Relaxed structures: PdSbAs

Biaxial strain was applied to PdSbAs in the (001) plane. Positive strain is tensile. Indices refer to the conventional cell of the ordered crystal (Pmn21). The atoms and the rest of the lattice relaxed, so that the only stress is the imposed one.

PdSbAs (Pmn21), relaxed in r2SCAN+SOC (our DFT code):
{"group": "Pmn2_1", "cell": {"a": 3.954, "b": 5.117, "c": 6.322}, "sites": [["As", "2a", 0, 0.0415, 0.6332], ["Pd", "2a", 0, 0.2321, 0.9996], ["Sb", "2a", 0, 0.4519, 0.3776]]}

PdSbAs (Pmn21), relaxed in r2SCAN-L (VASP):
{"group": "Pmn2_1", "cell": {"a": 3.958, "b": 5.165, "c": 6.365}, "sites": [["As", "2a", 0, 0.0431, 0.633], ["Pd", "2a", 0, 0.2329, 0.9996], ["Sb", "2a", 0, 0.4499, 0.3778]]}

PdSbAs (Pmn21), relaxed in HISS (our DFT code):
{"group": "Pmn2_1", "cell": {"a": 3.97, "b": 5.0, "c": 6.267}, "sites": [["As", "2a", 0, 0.0393, 0.6324], ["Pd", "2a", 0, 0.233, 0.9999], ["Sb", "2a", 0, 0.4539, 0.3781]]}

PdSbAs (Pmn21), relaxed in optB88-vdW (CP2K):
{"group": "Pmn2_1", "cell": {"a": 3.996, "b": 5.231, "c": 6.464}, "sites": [["As", "2a", 0, 0.0417, 0.6346], ["Pd", "2a", 0, 0.2297, 0.9992], ["Sb", "2a", 0, 0.45, 0.3766]]}

PdSbAs (Pmn21), -0.8% biaxial strain in the (001) plane, relaxed in r2SCAN (our DFT code):
{"group": "Pmn2_1", "cell": {"a": 3.919, "b": 5.08, "c": 6.356}, "sites": [["As", "2a", 0, 0.0428, 0.6345], ["Pd", "2a", 0, 0.232, 0.9996], ["Sb", "2a", 0, 0.4504, 0.3763]]}

PdSbAs (Pmn21), -0.8% biaxial strain in the (001) plane, relaxed in PBEsol (our DFT code):
{"group": "Pmn2_1", "cell": {"a": 3.908, "b": 5.008, "c": 6.325}, "sites": [["As", "2a", 0, 0.04, 0.6366], ["Pd", "2a", 0, 0.2295, 0.9996], ["Sb", "2a", 0, 0.4529, 0.3742]]}

PdSbAs (Pmn21), -0.8% biaxial strain in the (001) plane, relaxed in LDA (VASP):
{"group": "Pmn2_1", "cell": {"a": 3.878, "b": 4.991, "c": 6.284}, "sites": [["As", "2a", 0, 0.04, 0.6368], ["Pd", "2a", 0, 0.2301, 0.9998], ["Sb", "2a", 0, 0.4533, 0.3738]]}

PdSbAs (Pmn21), -0.8% biaxial strain in the (001) plane, relaxed in r2SCAN+SOC (our DFT code):
{"group": "Pmn2_1", "cell": {"a": 3.923, "b": 5.076, "c": 6.354}, "sites": [["As", "2a", 0, 0.0424, 0.6344], ["Pd", "2a", 0, 0.2319, 0.9996], ["Sb", "2a", 0, 0.4506, 0.3764]]}

PdSbAs (Pmn21), -0.8% biaxial strain in the (001) plane, relaxed in r2SCAN-L (VASP):
{"group": "Pmn2_1", "cell": {"a": 3.926, "b": 5.124, "c": 6.399}, "sites": [["As", "2a", 0, 0.044, 0.6342], ["Pd", "2a", 0, 0.2328, 0.9997], ["Sb", "2a", 0, 0.4487, 0.3765]]}

PdSbAs (Pmn21), +0.8% biaxial strain in the (001) plane, relaxed in r2SCAN (our DFT code):
{"group": "Pmn2_1", "cell": {"a": 3.982, "b": 5.162, "c": 6.293}, "sites": [["As", "2a", 0, 0.041, 0.6321], ["Pd", "2a", 0, 0.2324, 0.9995], ["Sb", "2a", 0, 0.4528, 0.3788]]}

PdSbAs (Pmn21), +0.8% biaxial strain in the (001) plane, relaxed in PBEsol (our DFT code):
{"group": "Pmn2_1", "cell": {"a": 3.971, "b": 5.089, "c": 6.255}, "sites": [["As", "2a", 0, 0.0377, 0.6339], ["Pd", "2a", 0, 0.2299, 0.9995], ["Sb", "2a", 0, 0.4556, 0.377]]}

PdSbAs (Pmn21), +0.8% biaxial strain in the (001) plane, relaxed in LDA (VASP):
{"group": "Pmn2_1", "cell": {"a": 3.94, "b": 5.072, "c": 6.215}, "sites": [["As", "2a", 0, 0.0377, 0.6342], ["Pd", "2a", 0, 0.2305, 0.9996], ["Sb", "2a", 0, 0.4559, 0.3766]]}

PdSbAs (Pmn21), +0.8% biaxial strain in the (001) plane, relaxed in r2SCAN+SOC (our DFT code):
{"group": "Pmn2_1", "cell": {"a": 3.986, "b": 5.158, "c": 6.292}, "sites": [["As", "2a", 0, 0.0407, 0.632], ["Pd", "2a", 0, 0.2323, 0.9995], ["Sb", "2a", 0, 0.453, 0.3789]]}

PdSbAs (Pmn21), +0.8% biaxial strain in the (001) plane, relaxed in r2SCAN-L (VASP):
{"group": "Pmn2_1", "cell": {"a": 3.99, "b": 5.206, "c": 6.333}, "sites": [["As", "2a", 0, 0.0423, 0.6318], ["Pd", "2a", 0, 0.2331, 0.9995], ["Sb", "2a", 0, 0.4511, 0.3791]]}

PdSbAs (Pmn21), +1.6% biaxial strain in the (001) plane, relaxed in r2SCAN (our DFT code):
{"group": "Pmn2_1", "cell": {"a": 4.014, "b": 5.203, "c": 6.264}, "sites": [["As", "2a", 0, 0.0402, 0.631], ["Pd", "2a", 0, 0.2326, 0.9994], ["Sb", "2a", 0, 0.4537, 0.38]]}

PdSbAs (Pmn21), +1.6% biaxial strain in the (001) plane, relaxed in PBEsol (our DFT code):
{"group": "Pmn2_1", "cell": {"a": 4.003, "b": 5.13, "c": 6.222}, "sites": [["As", "2a", 0, 0.0367, 0.6326], ["Pd", "2a", 0, 0.2301, 0.9994], ["Sb", "2a", 0, 0.4568, 0.3784]]}

PdSbAs (Pmn21), +1.6% biaxial strain in the (001) plane, relaxed in LDA (VASP):
{"group": "Pmn2_1", "cell": {"a": 3.972, "b": 5.112, "c": 6.182}, "sites": [["As", "2a", 0, 0.0366, 0.6329], ["Pd", "2a", 0, 0.2307, 0.9995], ["Sb", "2a", 0, 0.457, 0.378]]}

PdSbAs (Pmn21), +1.6% biaxial strain in the (001) plane, relaxed in r2SCAN+SOC (our DFT code):
{"group": "Pmn2_1", "cell": {"a": 4.018, "b": 5.199, "c": 6.263}, "sites": [["As", "2a", 0, 0.0399, 0.6309], ["Pd", "2a", 0, 0.2324, 0.9994], ["Sb", "2a", 0, 0.454, 0.3801]]}

PdSbAs (Pmn21), +1.6% biaxial strain in the (001) plane, relaxed in r2SCAN-L (VASP):
{"group": "Pmn2_1", "cell": {"a": 4.021, "b": 5.248, "c": 6.302}, "sites": [["As", "2a", 0, 0.0414, 0.6306], ["Pd", "2a", 0, 0.2333, 0.9995], ["Sb", "2a", 0, 0.452, 0.3803]]}

PdSbAs (Pmn21), +1.6% biaxial strain in the (001) plane, relaxed in HSE06 (our DFT code):
{"group": "Pmn2_1", "cell": {"a": 4.03, "b": 5.121, "c": 6.229}, "sites": [["As", "2a", 0, 0.0376, 0.6313], ["Pd", "2a", 0, 0.2324, 0.9996], ["Sb", "2a", 0, 0.4562, 0.3795]]}

PdSbAs (Pmn21), +1.6% biaxial strain in the (001) plane, relaxed in HISS (our DFT code):
{"group": "Pmn2_1", "cell": {"a": 4.036, "b": 5.079, "c": 6.211}, "sites": [["As", "2a", 0, 0.0377, 0.63], ["Pd", "2a", 0, 0.2333, 0.9997], ["Sb", "2a", 0, 0.4561, 0.3806]]}

PdSbAs (Pmn21), +1.6% biaxial strain in the (001) plane, relaxed in optB88-vdW (CP2K):
{"group": "Pmn2_1", "cell": {"a": 4.06, "b": 5.314, "c": 6.398}, "sites": [["As", "2a", 0, 0.0399, 0.6323], ["Pd", "2a", 0, 0.23, 0.9991], ["Sb", "2a", 0, 0.4522, 0.3791]]}

PdSbAs (Pmn21), +1.6% biaxial strain in the (001) plane, other dimensions held, relaxed in r2SCAN (our DFT code):
{"group": "Pmn2_1", "cell": {"a": 4.014, "b": 5.203, "c": 6.324}, "sites": [["As", "2a", 0, 0.041, 0.6316], ["Pd", "2a", 0, 0.2328, 0.9994], ["Sb", "2a", 0, 0.4528, 0.3793]]}

PdSbAs (Pmn21), +1.6% biaxial strain in the (001) plane, other dimensions held, relaxed in PBEsol (our DFT code):
{"group": "Pmn2_1", "cell": {"a": 4.003, "b": 5.13, "c": 6.289}, "sites": [["As", "2a", 0, 0.0376, 0.6335], ["Pd", "2a", 0, 0.2302, 0.9994], ["Sb", "2a", 0, 0.4558, 0.3774]]}

PdSbAs (Pmn21), +1.6% biaxial strain in the (001) plane, other dimensions held, relaxed in LDA (VASP):
{"group": "Pmn2_1", "cell": {"a": 3.972, "b": 5.112, "c": 6.249}, "sites": [["As", "2a", 0, 0.0375, 0.6338], ["Pd", "2a", 0, 0.2308, 0.9996], ["Sb", "2a", 0, 0.4561, 0.377]]}

PdSbAs (Pmn21), +1.6% biaxial strain in the (001) plane, other dimensions held, relaxed in r2SCAN+SOC (our DFT code):
{"group": "Pmn2_1", "cell": {"a": 4.018, "b": 5.199, "c": 6.322}, "sites": [["As", "2a", 0, 0.0407, 0.6315], ["Pd", "2a", 0, 0.2326, 0.9995], ["Sb", "2a", 0, 0.4531, 0.3794]]}

PdSbAs (Pmn21), +1.6% biaxial strain in the (001) plane, other dimensions held, relaxed in r2SCAN-L (VASP):
{"group": "Pmn2_1", "cell": {"a": 4.021, "b": 5.248, "c": 6.365}, "sites": [["As", "2a", 0, 0.0422, 0.6313], ["Pd", "2a", 0, 0.2334, 0.9995], ["Sb", "2a", 0, 0.4511, 0.3796]]}
